Relaxed structures: Ge/Si0.15625Ge0.84375 on Si0.5Ge0.5(001)

Each layer is strained to the substrate's lattice, and an alloy is one quasirandom cell.

A superlattice of the two layers (Ge88Si8), relaxed in r2SCAN:
96
Lattice="7.8362 0 0 0 7.8362 0 0 0 34.1891" pbc="T T T"
Ge 3.923 0.03 0.704
Ge 7.832 0.007 0.731
Ge 3.923 3.888 0.692
Ge 7.832 3.91 0.729
Ge 1.967 0.011 2.146
Ge 1.969 3.907 2.142
Ge 5.87 0.005 2.155
Ge 5.868 3.913 2.151
Ge 1.962 1.96 3.588
Ge 5.875 1.96 3.589
Ge 1.965 5.876 3.571
Ge 5.872 5.876 3.58
Ge 0 1.96 5.018
Ge 3.918 1.959 5.022
Ge 0.002 5.876 5.009
Ge 3.917 5.877 5.016
Ge 0.001 3.92 6.45
Ge 0.001 7.834 6.449
Ge 3.917 3.919 6.453
Ge 3.917 7.835 6.452
Ge 1.958 -0.001 7.885
Ge 1.958 3.919 7.885
Ge 5.878 3.919 7.884
Ge 5.878 7.835 7.884
Ge 1.959 1.959 9.318
Ge 5.877 1.959 9.318
Ge 1.959 5.877 9.318
Ge 5.877 5.877 9.318
Ge 0 5.877 10.75
Ge 0.001 1.96 10.751
Ge 3.917 1.961 10.753
Ge 3.918 5.875 10.751
Ge 0 3.919 12.185
Ge 3.917 3.919 12.19
Ge 0 7.835 12.182
Ge 3.917 7.835 12.184
Ge 1.955 3.921 13.625
Ge 5.881 3.919 13.622
Ge 1.958 7.833 13.618
Ge 5.878 7.835 13.615
Ge 5.88 1.955 15.05
Ge 1.955 1.955 15.052
Ge 1.953 5.881 15.066
Ge 5.883 5.881 15.055
Ge 7.835 1.933 16.491
Ge 3.918 1.958 16.476
Ge 3.924 5.878 16.486
Ge 7.829 5.903 16.512
Ge 3.923 0.005 17.913
Si 7.83 0.012 17.906
Ge 3.923 3.913 17.912
Ge 7.83 3.906 17.909
Ge 1.926 0.007 19.303
Ge 5.908 0.034 19.328
Ge 1.955 3.911 19.33
Ge 5.879 3.885 19.354
Ge 1.943 5.883 20.736
Ge 5.892 5.883 20.737
Ge 1.973 1.953 20.763
Si 5.865 1.954 20.762
Si 3.944 1.955 22.121
Ge 3.918 5.881 22.139
Ge 7.809 1.959 22.174
Ge 7.835 5.877 22.196
Ge 3.923 0.031 23.535
Ge 3.923 3.888 23.536
Si 7.833 0.005 23.559
Si 7.833 3.913 23.56
Ge 1.936 0.008 24.946
Ge 5.902 0.004 24.952
Ge 1.932 3.91 24.952
Ge 5.906 3.915 24.959
Ge 1.945 1.955 26.391
Ge 5.891 1.955 26.391
Ge 1.949 5.881 26.385
Ge 5.887 5.881 26.386
Ge 0 1.931 27.839
Ge 3.918 1.959 27.799
Ge 3.923 5.877 27.805
Ge 7.832 5.904 27.845
Ge 3.922 0.004 29.233
Si 7.831 0.008 29.246
Ge 3.923 3.914 29.234
Ge 7.831 3.91 29.248
Ge 1.935 0.007 30.634
Ge 5.9 0.033 30.658
Ge 1.963 3.911 30.66
Ge 5.873 3.885 30.684
Ge 1.985 1.952 32.093
Si 5.853 1.953 32.091
Ge 1.955 5.883 32.066
Ge 5.881 5.883 32.066
Si 3.945 1.952 33.468
Ge 7.809 1.958 33.475
Ge 3.919 5.884 33.487
Ge 7.835 5.878 33.502
